Relaxed crystal structures

LaAg3S3 (R-3), relaxed in r2SCAN:
{"group": "R-3", "cell": {"a": 7.349, "c": 20.6}, "sites": [["Ag", "18f", 0.0022, 0.3215, 0.1234], ["La", "6c", 0, 0, 0.3337], ["S", "18f", 0.0016, 0.348, 0.9212]]}

Ag2CdIn2S5 (C2221), relaxed in r2SCAN:
{"group": "C222_1", "cell": {"a": 28.508, "b": 5.874, "c": 5.915}, "sites": [["Cd", "4a", 0.7483, 0, 0], ["Ag", "4a", 0.3511, 0, 0], ["Ag", "4a", 0.951, 0, 0], ["In", "4a", 0.149, 0, 0], ["In", "4a", 0.5501, 0, 0], ["S", "8c", 0.8013, 0.2401, 0.2524], ["S", "8c", 0.9008, 0.2481, 0.7395], ["S", "4b", 0, 0.2633, 0.25]]}
